Relaxed surfaces of AlN (P63mc)

Miller indices refer to the conventional cell with roughly a = 3.1 Å, c = 5.0 Å. A slab's termination, or an adsorbate's site, needn't be the most stable one. Unless it was free, the lattice is the bulk crystal's, which may come from another functional.

A (10-14) slab (20 Al and 20 N atoms), relaxed in r2SCAN with the first 16 atoms held:
40
Lattice="3.1069 0 0 0 11.8583 0 0 0 24.8401" pbc="T T F"
Al 1.553 3.953 10.349
N 1.553 2.078 10.567
N 0 7.193 10.944
Al 1.553 8.254 11.102
Al 0 1.511 11.479
N 0 11.494 11.697
N 1.553 4.751 12.073
Al 0 5.812 12.232
Al 1.553 10.927 12.608
N 1.553 9.052 12.827
N 0 2.309 13.203
Al 1.553 3.37 13.361
Al 0 8.485 13.738
N 0 6.61 13.956
N 1.553 11.725 14.333
Al 0 0.928 14.491
Al 0 11.172 7.103
N 0 9.448 7.283
N 1.553 2.758 7.609
Al 0 3.584 7.901
Al 1.553 8.746 8.012
N 1.553 6.97 8.397
N 0 0.273 8.674
Al 1.553 1.346 8.8
Al 0 6.435 9.16
N 0 4.537 9.484
N 1.553 9.648 9.844
Al 0 10.647 9.957
Al 1.553 5.983 14.787
N 1.553 4.155 15.138
N 0 9.263 15.441
Al 1.553 10.343 15.704
Al 0 3.557 16.07
N 0 1.713 16.27
Al 0 7.826 16.485
N 1.553 6.882 16.656
Al 1.553 0.887 16.923
N 1.553 11.049 17.371
Al 1.553 5.267 17.6
N 0 4.465 17.699
